Relaxed structures: Im-3m Fe(110) on P31c Ge3N4(10-10)

8 cells of Fe(110) on 1 of Ge3N4(10-10), with [001] along [0001]; the film is strained by +4.0% and +1.6% in the plane and −3.1% along its normal. The learned potential PET-MAD placed the film on the substrate, for up to three pairs of terminations. DFT then relaxed up to 6 Å on each side of the interface, with the rest of the substrate held and the rest of the film rigid, and the same atoms of each slab alone.

The interface (Fe48Ge36N48), relaxed in r2SCAN+rVV10:
132
Lattice="5.9356 0 0 0 8.2073 0 0 0 44.8" pbc="T T F"
Ge 5.858 0.799 6.697
N 1.714 1.063 6.843
N 2.252 4.078 7.052
N 4.511 1.734 7.327
N 0.108 7.285 7.278
Ge 2.747 2.467 7.391
N 3.145 6.63 7.669
Ge 1.814 7.738 7.938
Ge 2.812 4.948 8.514
Ge 4.748 6.827 8.501
Ge 4.685 1.698 9.24
N 4.598 5.161 9.226
N 3.068 2.528 9.341
N 1.698 0.004 9.713
N 0.208 2.604 9.748
N 4.726 8.18 9.748
N 1.564 5.278 9.89
Ge 5.91 4.372 10.227
Ge 1.727 1.727 10.293
Ge 1.751 6.816 10.876
Ge 4.731 7.851 11.52
N 0.26 6.886 11.937
N 3.227 6.915 11.954
N 1.616 1.777 12.123
N 5.563 4.104 12.051
N 4.583 1.226 12.441
Ge 5.935 2.436 12.731
Ge 5.935 5.526 13.155
Ge 2.967 1.423 13.316
Ge 2.967 6.54 13.74
N 1.616 5.329 14.03
N 4.583 5.88 14.348
N 2.595 0 14.42
N 0.26 2.811 14.518
N 3.227 2.782 14.534
Ge 1.762 3.767 14.989
Ge 4.73 2.712 15.598
Ge 2.967 0.245 16.204
Ge 4.73 5.831 16.18
N 4.583 1.101 16.471
N 1.767 4.104 16.79
N 4.735 4.104 16.79
N 0.26 6.717 16.806
N 3.227 6.717 16.773
N 1.616 1.101 17.108
Ge 5.935 0.245 17.375
Ge 1.762 5.831 17.399
Ge 1.762 2.712 17.981
Ge 4.73 3.767 18.59
N 0.26 2.782 19.045
N 3.227 2.811 19.061
N 5.563 0 19.159
N 1.616 5.88 19.231
N 4.583 5.329 19.549
Ge 5.935 6.54 19.839
Ge 5.935 1.423 20.263
Ge 2.967 5.526 20.424
Ge 2.967 2.436 20.848
N 1.616 1.226 21.138
N 4.583 1.777 21.456
N 2.595 4.104 21.528
N 0.26 6.915 21.625
N 3.227 6.886 21.642
Ge 1.761 7.847 22.083
Ge 4.733 6.859 22.713
Ge 4.725 1.808 23.276
Ge 2.95 4.459 23.32
N 4.571 5.296 23.686
N 0.243 2.752 23.833
N 4.732 0.065 23.87
N 3.217 2.699 23.872
N 1.767 8.196 23.863
Ge 1.706 1.737 24.28
N 1.626 5.332 24.283
Ge 0.028 4.463 24.595
Ge 1.769 6.939 25.261
Ge 4.683 7.939 25.684
N 1.761 1.717 26.103
N 4.575 1.476 26.367
N 5.813 4.224 26.424
N 3.239 7.024 26.406
N 0.291 7.183 26.376
Ge 3.217 2.854 26.524
Ge 0.188 2.397 26.726
Fe 4.556 5.927 28.004
Fe 1.661 5.939 28.145
Fe 3.093 7.959 28.237
Fe 0.222 7.936 28.262
Fe 0.15 4.026 28.392
Fe 1.672 1.828 28.547
Fe 4.594 1.756 28.547
Fe 3.119 3.907 28.584
Fe 0.148 5.989 30.217
Fe 3.137 5.976 30.231
Fe 1.647 7.989 30.309
Fe 4.611 7.994 30.294
Fe 0.164 1.843 30.392
Fe 3.126 1.84 30.42
Fe 1.619 3.936 30.386
Fe 4.632 3.92 30.384
Fe 1.639 1.867 32.34
Fe 4.618 1.867 32.34
Fe 0.161 3.929 32.331
Fe 3.127 3.926 32.316
Fe 1.644 5.976 32.265
Fe 4.614 5.977 32.258
Fe 0.159 8.015 32.281
Fe 3.13 8.014 32.28
Fe 0.16 1.872 34.254
Fe 3.128 1.872 34.254
Fe 1.644 3.924 34.254
Fe 4.612 3.924 34.254
Fe 0.16 5.976 34.254
Fe 3.128 5.976 34.254
Fe 1.644 8.028 34.254
Fe 4.612 8.028 34.254
Fe 1.644 1.872 36.211
Fe 4.612 1.872 36.211
Fe 0.16 3.924 36.211
Fe 3.128 3.924 36.211
Fe 1.644 5.976 36.211
Fe 4.612 5.976 36.211
Fe 0.16 8.028 36.211
Fe 3.128 8.028 36.211
Fe 0.16 1.872 38.168
Fe 3.128 1.872 38.168
Fe 1.644 3.924 38.168
Fe 4.612 3.924 38.168
Fe 0.16 5.976 38.168
Fe 3.128 5.976 38.168
Fe 1.644 8.028 38.168
Fe 4.612 8.028 38.168

The strained slab of Im-3m Fe(110) alone (Fe48), relaxed in r2SCAN+rVV10:
48
Lattice="5.9356 0 0 0 8.2073 0 0 0 23.04" pbc="T T F"
Fe 1.64 1.893 6.671
Fe 4.608 1.893 6.671
Fe 0.156 3.944 6.671
Fe 3.124 3.944 6.671
Fe 1.64 5.996 6.671
Fe 4.608 5.996 6.671
Fe 0.156 8.048 6.671
Fe 3.124 8.048 6.671
Fe 0.156 1.893 8.582
Fe 3.124 1.893 8.582
Fe 1.64 3.945 8.582
Fe 4.608 3.945 8.582
Fe 0.156 5.996 8.582
Fe 3.124 5.996 8.582
Fe 1.64 8.048 8.582
Fe 4.608 8.048 8.582
Fe 1.64 1.893 10.555
Fe 4.608 1.893 10.555
Fe 0.156 3.945 10.555
Fe 3.124 3.945 10.555
Fe 1.64 5.997 10.555
Fe 4.608 5.997 10.555
Fe 0.156 8.048 10.555
Fe 3.124 8.048 10.555
Fe 0.156 1.893 12.498
Fe 3.124 1.893 12.498
Fe 1.64 3.945 12.498
Fe 4.608 3.945 12.498
Fe 0.156 5.997 12.498
Fe 3.124 5.997 12.498
Fe 1.64 8.048 12.498
Fe 4.608 8.048 12.498
Fe 1.64 1.893 14.455
Fe 4.608 1.893 14.455
Fe 0.156 3.945 14.455
Fe 3.124 3.945 14.455
Fe 1.64 5.997 14.455
Fe 4.608 5.997 14.455
Fe 0.156 8.048 14.455
Fe 3.124 8.048 14.455
Fe 0.156 1.893 16.412
Fe 3.124 1.893 16.412
Fe 1.64 3.945 16.412
Fe 4.608 3.945 16.412
Fe 0.156 5.997 16.412
Fe 3.124 5.997 16.412
Fe 1.64 8.048 16.412
Fe 4.608 8.048 16.412
